Relaxed point defects in Co5Si2B (I4/mcm)

Each is one defect in a periodic cell, named by the atoms that it adds and removes. Nearby atoms may have rearranged, and its site needn't be the most stable one. Unless it was free, the lattice is the bulk crystal's, which may come from another functional.

Ag in place of one Co atom (AgB12Co59Si24, net moment 59.2 μB), relaxed in r2SCAN:
96
Lattice="0 -8.551 -4.3432 -8.551 0 -4.3432 0 0 -13.0297" pbc="T T T"
Co -6.791 -7.926 -19.501
Si -7.123 -5.687 -19.342
Co -4.307 -8.513 -18.436
Co -1.782 -7.921 -17.367
Co -3.688 -6.014 -17.376
Si -7.123 -2.815 -17.372
Si -5.726 -7.104 -17.325
Co -7.93 -6.804 -17.336
Co -6.039 -4.883 -17.347
Co -8.537 -4.275 -16.283
B -4.281 -4.265 -16.272
Co -6.785 -7.934 -15.199
Si -2.842 -7.112 -15.241
Co -4.897 -6.021 -15.195
Si -7.106 -5.723 -15.199
Co -2.528 -4.899 -15.191
Co -6.032 -3.64 -15.197
Co -3.656 -2.52 -15.192
Co -7.915 -1.778 -15.182
Si -5.702 -1.43 -15.193
Co -0.645 -6.795 -15.142
Co -8.531 -4.272 -14.12
B -4.268 -4.269 -14.11
Co -0.066 -4.208 -14.098
Si -5.709 -7.111 -13.081
Co -7.918 -6.81 -13.066
Co -6.021 -4.893 -13.05
Si -2.838 -1.435 -13.062
Co -1.756 -7.921 -13.019
Co -3.647 -6.025 -13.023
Si -1.442 -5.71 -13.013
Co -2.514 -3.641 -13.027
Si -7.111 -2.834 -13.018
Co -4.901 -2.525 -13.018
Co -0.621 -1.695 -13.028
Co -6.794 -0.63 -13.019
Co -4.293 -8.487 -11.963
B -4.267 -4.273 -11.941
Co -4.28 -0.04 -11.939
B -0.03 -0.068 -11.771
Si -7.113 -5.699 -11.058
Co -6.788 -7.938 -10.904
Co -0.632 -6.791 -10.858
Co -4.905 -6.038 -10.86
Co -2.514 -4.903 -10.856
Co -6.038 -3.662 -10.856
Si -1.435 -2.841 -10.855
Co -3.644 -2.534 -10.86
Co -7.92 -1.753 -10.859
Si -2.845 -7.117 -10.841
Si -5.713 -1.455 -10.837
Co -1.776 -0.634 -10.842
Co -8.539 -4.287 -9.78
B -4.254 -4.274 -9.785
Co -4.24 -0.017 -9.784
B -0.006 -0.002 -9.766
Co -1.743 -7.932 -8.698
Si -5.549 -7.127 -8.713
Ag -7.874 -6.729 -8.68
Co -3.588 -5.997 -8.685
Si -1.412 -5.712 -8.697
Co -5.873 -4.891 -8.691
Co -2.5 -3.634 -8.688
Si -7.086 -2.882 -8.69
Co -4.883 -2.476 -8.696
Co -0.627 -1.752 -8.675
Co -6.803 -0.646 -8.699
Si -2.833 -1.426 -8.639
Co -8.547 -4.284 -7.593
B -4.26 -4.273 -7.592
Co -0.054 -4.217 -7.607
B -0.003 -0.009 -7.589
Co -0.64 -6.799 -6.568
Si -5.7 -1.442 -6.557
Si -2.846 -7.105 -6.485
Co -4.914 -6.033 -6.518
Co -2.52 -4.894 -6.52
Co -6.041 -3.654 -6.522
Si -1.445 -2.825 -6.464
Co -3.65 -2.53 -6.517
Co -7.916 -1.779 -6.527
Co -1.75 -0.622 -6.515
B -4.287 -4.269 -5.442
Co -4.251 -0.08 -5.449
B 0 -0.013 -5.437
Si -1.515 -5.68 -4.351
Co -0.62 -1.773 -4.35
Co -2.549 -3.643 -4.338
Co -4.909 -2.522 -4.348
Si -2.834 -1.441 -4.33
Co -6.771 -0.613 -4.338
B -0.001 -0.006 -3.263
Co -4.247 -0.019 -3.237
Si -1.453 -2.828 -2.224
Co -1.775 -0.623 -2.179
B -0.023 -0.068 -1.256

Ag in place of one Si atom (AgB12Co60Si23, net moment 61.6 μB), relaxed in r2SCAN:
96
Lattice="0 -8.551 -4.3432 -8.551 0 -4.3432 0 0 -13.0297" pbc="T T T"
Co -6.798 -7.916 -19.543
B -8.546 -8.549 -18.455
Co -4.273 -8.548 -18.452
Co -8.511 -4.235 -18.484
Co -1.771 -7.978 -17.366
Si -5.73 -7.118 -17.371
Co -7.927 -6.786 -17.379
Co -3.703 -6.046 -17.366
Co -6.041 -4.906 -17.354
Si -7.102 -2.827 -17.373
B -8.545 -8.53 -16.303
Co -8.549 -4.274 -16.291
B -4.289 -4.276 -16.284
Co -6.794 -7.914 -15.211
Si -2.843 -7.118 -15.241
Co -0.632 -6.82 -15.196
Co -4.906 -6.026 -15.188
Si -7.11 -5.709 -15.199
Co -2.544 -4.908 -15.196
Co -6.033 -3.643 -15.202
Co -3.641 -2.523 -15.2
Co -7.919 -1.758 -15.202
Si -5.711 -1.436 -15.195
Co -4.253 -8.529 -14.117
Co -8.546 -4.271 -14.112
B -4.273 -4.271 -14.111
Si -1.419 -5.695 -13.061
Co -1.746 -7.903 -13.031
Si -5.693 -7.074 -13.025
Co -7.917 -6.747 -13.028
Co -3.628 -6.021 -13.031
Co -6.021 -4.887 -13.044
Co -2.511 -3.651 -13.036
Si -7.095 -2.819 -13.034
Co -4.892 -2.513 -13.047
Co -0.631 -1.765 -13.011
Si -2.842 -1.455 -13.027
Co -6.788 -0.617 -13.047
B -4.255 -4.269 -11.96
Co -4.245 -8.52 -11.942
Co -8.501 -4.225 -11.921
Co -4.313 -0.037 -11.936
B 0 -0.014 -11.941
Co -0.619 -6.785 -10.858
Co -4.884 -6.039 -10.879
Co -2.509 -4.895 -10.858
Co -5.961 -3.673 -10.915
Si -1.434 -2.835 -10.855
Co -3.639 -2.519 -10.868
Co -7.949 -1.686 -10.915
Co -6.797 -7.91 -10.85
Si -2.827 -7.103 -10.813
Si -7.1 -5.694 -10.803
Si -5.732 -1.457 -10.772
Co -1.75 -0.63 -10.845
B -0.001 -8.52 -9.756
B -4.245 -4.276 -9.756
Co -1.769 -7.898 -8.688
Si -5.71 -7.146 -8.692
Co -7.936 -6.804 -8.681
Co -3.622 -6.044 -8.688
Si -1.418 -5.694 -8.65
Co -5.907 -4.994 -8.69
Co -2.472 -3.642 -8.685
Ag -7.182 -2.907 -8.686
Co -4.776 -2.482 -8.684
Co -0.611 -1.745 -8.701
Si -2.799 -1.418 -8.682
Co -6.758 -0.5 -8.684
B -0.002 -8.53 -7.62
B -4.255 -4.277 -7.62
Si -7.11 -5.698 -6.577
Si -5.732 -1.457 -6.601
Si -2.84 -7.115 -6.528
Co -0.628 -6.813 -6.519
Co -4.899 -6.049 -6.504
Co -2.538 -4.903 -6.519
Co -5.97 -3.678 -6.457
Si -1.418 -2.825 -6.459
Co -3.634 -2.521 -6.506
Co -7.953 -1.694 -6.457
Co -1.763 -0.609 -6.535
Co -0.189 -4.464 -5.441
B -4.28 -4.276 -5.413
Co -4.307 -0.032 -5.444
Si -1.542 -5.818 -4.355
Co -2.529 -3.66 -4.338
Co -4.9 -2.524 -4.328
Co -0.719 -1.632 -4.347
Si -2.87 -1.435 -4.349
Co -6.799 -0.624 -4.328
Co -0.195 -4.47 -3.251
Co -4.282 -0.007 -3.258
Si -1.422 -2.834 -2.233
Co -1.773 -0.624 -2.161
B 0 -0.005 -1.07

Ag in place of one B atom (AgB11Co60Si24, net moment 62.1 μB), relaxed in r2SCAN:
96
Lattice="0 -8.551 -4.3432 -8.551 0 -4.3432 0 0 -13.0297" pbc="T T T"
Co -6.563 -7.901 -19.364
Co -8.486 -4.275 -18.458
B -8.547 -8.548 -18.293
Co -1.973 -7.9 -17.545
Co -3.666 -5.991 -17.374
Co -6.024 -4.901 -17.38
Si -5.687 -7.109 -17.328
Co -7.897 -6.793 -17.32
Si -7.076 -2.823 -17.298
B -8.547 -8.545 -16.271
Co -8.526 -4.296 -16.283
B -4.268 -4.277 -16.287
Ag -8.541 -0.005 -16.284
Si -2.823 -7.097 -15.278
Si -5.724 -1.471 -15.276
Co -6.781 -7.922 -15.185
Co -4.894 -6.043 -15.186
Si -7.101 -5.718 -15.172
Co -2.554 -4.88 -15.2
Co -5.993 -3.684 -15.198
Co -3.646 -2.523 -15.193
Co -0.646 -6.572 -15.024
Co -7.896 -1.992 -15.021
Co -4.287 -8.525 -14.11
B -4.277 -4.279 -14.109
Co -4.272 -0.06 -14.114
Co -0.646 -1.982 -13.205
Co -1.75 -7.899 -12.981
Si -5.725 -7.098 -13.039
Co -7.933 -6.792 -13.041
Co -3.65 -6.037 -13.021
Si -1.438 -5.691 -12.992
Co -6.033 -4.898 -13.025
Co -2.558 -3.68 -13.025
Si -7.118 -2.859 -12.972
Co -4.908 -2.531 -13.027
Si -2.822 -1.471 -12.96
Co -6.794 -0.649 -12.977
Co -4.276 -8.504 -11.942
B -4.284 -4.28 -11.941
Co -4.291 -0.024 -11.94
Co -6.799 -7.898 -10.91
Co -4.907 -6.02 -10.863
Si -7.119 -5.689 -10.917
Co -6.043 -3.648 -10.853
Si -1.457 -2.832 -10.937
Co -3.676 -2.555 -10.852
Si -2.831 -7.093 -10.849
Co -0.625 -6.778 -10.843
Co -2.522 -4.894 -10.843
Co -7.926 -1.752 -10.845
Si -5.717 -1.443 -10.83
Co -1.981 -0.659 -10.68
Co -4.257 -8.525 -9.776
B 0 -8.547 -9.771
B -4.274 -4.272 -9.771
Co -0.024 -4.29 -9.766
Co -7.89 -6.568 -8.865
Co -1.768 -7.922 -8.699
Co -3.653 -6.024 -8.701
Si -1.455 -5.716 -8.692
Co -5.994 -4.872 -8.691
Co -2.528 -3.64 -8.681
Si -7.104 -2.829 -8.712
Co -4.899 -2.504 -8.69
Co -6.795 -0.62 -8.699
Si -5.715 -7.091 -8.609
Co -0.649 -1.747 -8.634
Si -2.858 -1.428 -8.627
B -0.001 -8.55 -7.615
Co -8.524 -4.255 -7.603
B -4.267 -4.263 -7.602
Co -0.043 -4.27 -7.6
Co -0.648 -6.798 -6.562
Si -7.077 -5.726 -6.585
Co -7.898 -1.754 -6.566
Si -5.689 -1.429 -6.57
Si -2.857 -7.109 -6.549
Co -4.868 -5.99 -6.519
Co -2.511 -4.897 -6.522
Co -6.016 -3.639 -6.515
Si -1.449 -2.822 -6.502
Co -3.649 -2.514 -6.519
Co -1.754 -0.615 -6.501
B -8.548 0.001 -5.59
B -4.268 -4.269 -5.436
Co -0.021 -4.26 -5.433
Co -6.557 -0.65 -4.522
Co -2.504 -3.652 -4.357
Co -0.625 -1.765 -4.358
Si -2.829 -1.445 -4.367
Si -1.449 -5.724 -4.266
Co -4.863 -2.552 -4.346
Co -4.252 -0.018 -3.26
Si -1.438 -2.859 -2.211
Co -1.754 -0.649 -2.221

V in place of one Co atom (B12Co59Si24V, net moment 61 μB), relaxed in r2SCAN:
96
Lattice="0 -8.551 -4.3432 -8.551 0 -4.3432 0 0 -13.0297" pbc="T T T"
Co -6.802 -7.911 -19.506
Si -7.118 -5.69 -19.426
Co -4.332 -8.548 -18.456
Co -1.753 -7.921 -17.369
Co -3.683 -6.023 -17.373
Co -6.042 -4.889 -17.372
Si -7.104 -2.81 -17.359
Si -5.734 -7.108 -17.342
Co -7.942 -6.787 -17.345
Co -8.544 -4.278 -16.285
B -4.284 -4.269 -16.275
B -8.544 -0.024 -16.223
Si -5.716 -1.423 -15.263
Co -6.786 -7.929 -15.195
Si -2.83 -7.105 -15.218
Co -0.619 -6.787 -15.234
Co -4.9 -6.024 -15.195
Si -7.108 -5.721 -15.201
Co -2.535 -4.89 -15.186
Co -6.032 -3.643 -15.195
Co -3.652 -2.512 -15.193
Co -7.926 -1.766 -15.204
B 0 -8.546 -14.115
Co -8.548 -4.29 -14.118
B -4.277 -4.265 -14.107
Co -0.033 -4.205 -14.102
Si -5.723 -7.114 -13.06
Co -7.932 -6.8 -13.053
Si -7.11 -2.829 -13.055
Si -2.846 -1.43 -13.055
Co -1.751 -7.919 -13.042
Co -3.655 -6.03 -13.024
Si -1.446 -5.703 -13.037
Co -6.029 -4.895 -13.027
Co -2.525 -3.642 -13.02
Co -4.904 -2.522 -13.02
Co -0.64 -1.748 -13.027
Co -6.792 -0.628 -13.033
B -4.273 -4.269 -11.937
B -8.546 0 -11.949
Co -4.27 -0.008 -11.944
Si -7.115 -5.694 -10.974
Co -6.798 -7.918 -10.9
Si -2.839 -7.111 -10.901
Co -0.633 -6.796 -10.856
Co -4.902 -6.032 -10.854
Co -2.518 -4.903 -10.854
Si -1.439 -2.84 -10.851
Co -3.645 -2.524 -10.853
Co -7.911 -1.74 -10.866
Co -6.023 -3.65 -10.848
Si -5.701 -1.439 -10.849
Co -1.764 -0.631 -10.845
Co -8.547 -4.319 -9.78
B -4.27 -4.28 -9.761
B -8.54 -0.007 -9.768
Co -4.24 0 -9.77
Co -1.725 -7.927 -8.678
Si -5.596 -7.165 -8.673
V -7.892 -6.753 -8.686
Co -3.615 -6.025 -8.689
Si -1.423 -5.709 -8.668
Co -6.008 -4.946 -8.687
Co -2.508 -3.641 -8.691
Si -7.108 -2.876 -8.68
Co -4.901 -2.517 -8.69
Co -0.624 -1.744 -8.675
Co -6.796 -0.65 -8.685
Si -2.835 -1.434 -8.649
B -4.276 -4.278 -7.619
Co -0.027 -4.201 -7.609
B -8.542 -0.002 -7.596
Co -4.328 0.001 -7.602
Si -2.831 -7.106 -6.46
Co -0.617 -6.788 -6.479
Co -4.903 -6.03 -6.521
Co -2.529 -4.891 -6.53
Co -6.024 -3.647 -6.528
Si -1.436 -2.824 -6.468
Co -3.65 -2.518 -6.524
Co -7.924 -1.759 -6.504
Si -5.717 -1.434 -6.463
Co -1.745 -0.614 -6.512
B -8.541 -0.026 -5.489
B -4.287 -4.27 -5.441
Co -4.199 -0.023 -5.44
Co -0.605 -1.782 -4.354
Si -2.805 -1.456 -4.359
Si -1.5 -5.695 -4.344
Co -2.542 -3.656 -4.344
Co -4.89 -2.53 -4.343
Co -6.816 -0.598 -4.341
Co -0.001 -4.324 -3.249
Co -4.166 -0.021 -3.248
Si -1.44 -2.833 -2.225
Co -1.757 -0.628 -2.182

V in place of one Si atom (B12Co60Si23V, net moment 59.9 μB), relaxed in r2SCAN:
96
Lattice="0 -8.551 -4.3432 -8.551 0 -4.3432 0 0 -13.0297" pbc="T T T"
B -8.548 -8.548 -20.634
Co -6.796 -7.926 -19.546
B -8.548 -8.547 -18.454
Co -4.264 -8.54 -18.454
Co -1.754 -7.913 -17.367
Si -5.71 -7.109 -17.369
Co -7.922 -6.794 -17.374
Co -3.636 -6.031 -17.367
Co -6.022 -4.901 -17.368
Si -7.114 -2.839 -17.378
B -4.272 -4.274 -16.291
Co -6.793 -7.925 -15.196
Si -2.836 -7.112 -15.214
Co -0.624 -6.799 -15.198
Co -4.9 -6.028 -15.201
Si -7.111 -5.712 -15.2
Co -2.523 -4.901 -15.198
Co -6.028 -3.648 -15.201
Co -3.649 -2.522 -15.203
Co -7.922 -1.753 -15.201
Si -5.712 -1.438 -15.182
Co -4.258 -8.535 -14.113
Co -8.542 -4.268 -14.114
B -4.27 -4.274 -14.11
Co -0.003 -4.28 -14.113
Co -1.753 -7.923 -13.031
Si -5.719 -7.107 -13.032
Co -7.93 -6.731 -13.028
Co -3.646 -6.03 -13.031
Si -1.44 -5.716 -13.032
Co -6.016 -4.892 -13.032
Co -2.517 -3.648 -13.031
Si -7.102 -2.828 -13.026
Co -4.893 -2.516 -13.026
Co -0.624 -1.747 -13.025
Si -2.832 -1.435 -13.026
Co -6.791 -0.619 -13.026
B -0.001 -8.54 -11.955
B -4.264 -4.278 -11.955
Co -4.25 -8.527 -11.947
Co -8.539 -4.266 -11.944
Co -0.002 -4.278 -11.943
Co -4.296 -0.021 -11.937
Co -6.794 -7.928 -10.86
Co -0.623 -6.798 -10.856
Co -4.899 -6.038 -10.867
Si -7.113 -5.719 -10.852
Co -2.521 -4.9 -10.856
Co -6.033 -3.67 -10.858
Si -1.436 -2.836 -10.856
Co -3.648 -2.519 -10.852
Co -7.945 -1.758 -10.858
Co -1.752 -0.626 -10.858
Si -2.835 -7.112 -10.832
Si -5.728 -1.454 -10.813
B -0.022 -8.528 -9.78
Co -8.529 -4.253 -9.778
B -4.251 -4.299 -9.781
Co -1.768 -7.918 -8.688
Si -5.711 -7.134 -8.684
Co -7.92 -6.79 -8.685
Co -3.641 -6.045 -8.688
Si -1.436 -5.713 -8.677
Co -5.984 -4.931 -8.686
Co -2.455 -3.656 -8.684
V -7.031 -2.757 -8.689
Co -4.84 -2.633 -8.686
Co -0.615 -1.742 -8.689
Si -2.83 -1.444 -8.689
Co -6.906 -0.566 -8.686
B -0.022 -8.53 -7.592
B -4.253 -4.299 -7.591
Co -8.52 -4.245 -7.596
Si -5.729 -1.455 -6.575
Si -2.831 -7.108 -6.523
Co -0.623 -6.804 -6.517
Co -4.897 -6.038 -6.504
Si -7.112 -5.719 -6.519
Co -2.528 -4.9 -6.517
Co -6.036 -3.67 -6.513
Si -1.443 -2.838 -6.511
Co -3.651 -2.519 -6.517
Co -7.945 -1.761 -6.513
Co -1.761 -0.624 -6.523
B -0.001 -8.544 -5.416
B -4.268 -4.277 -5.416
Co -4.306 -0.032 -5.437
Si -1.416 -5.692 -4.339
Co -2.514 -3.646 -4.342
Co -4.905 -2.525 -4.344
Co -0.654 -1.711 -4.343
Si -2.857 -1.436 -4.342
Co -6.799 -0.631 -4.344
Co -4.281 -0.007 -3.251
Si -1.442 -2.837 -2.175
Co -1.761 -0.623 -2.16

V in place of one B atom (B11Co60Si24V, net moment 59 μB), relaxed in r2SCAN:
96
Lattice="0 -8.551 -4.3432 -8.551 0 -4.3432 0 0 -13.0297" pbc="T T T"
Co -6.736 -7.91 -19.473
Si -7.08 -5.679 -19.444
Co -4.332 -8.472 -18.477
B -8.541 -8.537 -18.316
Co -1.962 -7.967 -17.635
Co -3.63 -6.024 -17.377
Si -7.099 -2.825 -17.404
Si -5.678 -7.11 -17.284
Co -7.875 -6.787 -17.26
Co -5.997 -4.894 -17.349
V -0.245 -8.306 -16.287
Co -8.435 -4.263 -16.271
B -4.261 -4.29 -16.287
Si -2.766 -7.144 -15.35
Co -6.774 -7.932 -15.18
Co -4.865 -6.055 -15.181
Co -2.527 -4.921 -15.197
Co -6.023 -3.655 -15.192
Co -3.657 -2.554 -15.225
Co -7.945 -1.766 -15.171
Si -5.726 -1.452 -15.17
Si -7.085 -5.718 -15.144
Co -0.584 -6.589 -14.94
Co -4.201 -8.522 -14.119
B -4.269 -4.287 -14.112
Co -0.079 -4.219 -14.097
Si -5.715 -7.104 -13.088
Co -0.641 -1.815 -13.101
Si -2.872 -1.471 -13.13
Co -1.748 -7.898 -12.97
Co -7.926 -6.796 -13.042
Co -3.638 -6.026 -13.004
Co -6.025 -4.898 -13.029
Co -2.536 -3.661 -13.043
Si -7.12 -2.842 -12.994
Co -4.912 -2.542 -13.028
Co -6.772 -0.633 -13
Si -1.424 -5.677 -12.887
Co -4.308 -8.478 -11.952
B -4.275 -4.282 -11.938
Co -4.26 -0.11 -11.948
B -8.539 -0.002 -11.938
Si -7.125 -5.698 -10.98
Co -6.789 -7.915 -10.898
Co -4.917 -6.026 -10.859
Co -6.032 -3.655 -10.85
Si -1.428 -2.863 -10.934
Co -3.648 -2.543 -10.871
Co -7.917 -1.756 -10.852
Si -2.838 -7.102 -10.839
Co -0.623 -6.792 -10.83
Co -2.525 -4.894 -10.836
Si -5.7 -1.448 -10.8
Co -1.865 -0.69 -10.691
Co -4.299 -8.543 -9.787
B -4.279 -4.272 -9.772
Co -0.008 -4.252 -9.758
B -8.542 -0.009 -9.772
Co -7.861 -6.686 -8.854
Co -1.759 -7.928 -8.714
Co -3.657 -6.026 -8.709
Si -1.449 -5.713 -8.706
Co -6.008 -4.903 -8.673
Co -2.524 -3.634 -8.685
Si -7.103 -2.851 -8.745
Co -4.896 -2.519 -8.694
Co -6.795 -0.633 -8.693
Si -5.688 -7.123 -8.611
Co -0.636 -1.762 -8.647
Si -2.853 -1.426 -8.564
Co -8.441 -4.291 -7.597
B -4.269 -4.276 -7.607
Co -0.073 -4.243 -7.593
B -8.549 -0.012 -7.607
Si -2.874 -7.127 -6.657
Co -0.653 -6.803 -6.575
Si -5.709 -1.431 -6.551
Co -4.89 -6.015 -6.501
Co -2.525 -4.913 -6.541
Co -6.009 -3.639 -6.517
Si -1.447 -2.835 -6.457
Co -3.653 -2.526 -6.516
Co -7.918 -1.779 -6.545
Co -1.755 -0.625 -6.502
Co -0.029 -4.35 -5.425
B -4.264 -4.282 -5.432
Co -2.496 -3.686 -4.364
Co -4.896 -2.528 -4.352
Co -0.619 -1.777 -4.364
Si -2.833 -1.466 -4.401
Co -6.785 -0.606 -4.374
Si -1.407 -5.784 -4.194
Co -4.288 -0.116 -3.274
Si -1.441 -2.872 -2.261
Co -1.764 -0.676 -2.284
B -0.014 -0.01 -1.228
